Relaxed structures from a DFT study of the gas-phase silylation Rh(CH2CHCH2)(CO)2 + Si2H6 → Rh(SiH3)(CO)2 + SiH3CH2CHCH2

They can include metastable forms and fragments. Learned potentials proposed many of the starting structures.

An intermediate (5 C, 11 H, 2 O, 1 Rh and 2 Si atoms, singlet), relaxed in ωB97X-D3(BJ):
21
pbc="F F F"
Rh -0.292 0.425 0.266
C 0.262 -0.356 2.373
H 0.65 0.55 2.844
H -0.465 -0.93 2.953
C 0.975 -0.99 1.352
H 0.758 -2.042 1.134
C 1.761 -0.232 0.419
H 2.2 -0.773 -0.423
H 2.372 0.592 0.798
C 0.239 2.29 0.719
O 0.541 3.369 0.895
C -2.183 0.653 0.303
O -3.313 0.786 0.285
Si -0.865 -1.573 -0.885
H -1.73 -1.393 -2.084
H -1.62 -2.479 0.035
H 0.35 -2.321 -1.313
Si 0.023 0.987 -2.01
H 0.583 -0.111 -2.849
H 0.988 2.119 -2.135
H -1.234 1.43 -2.677
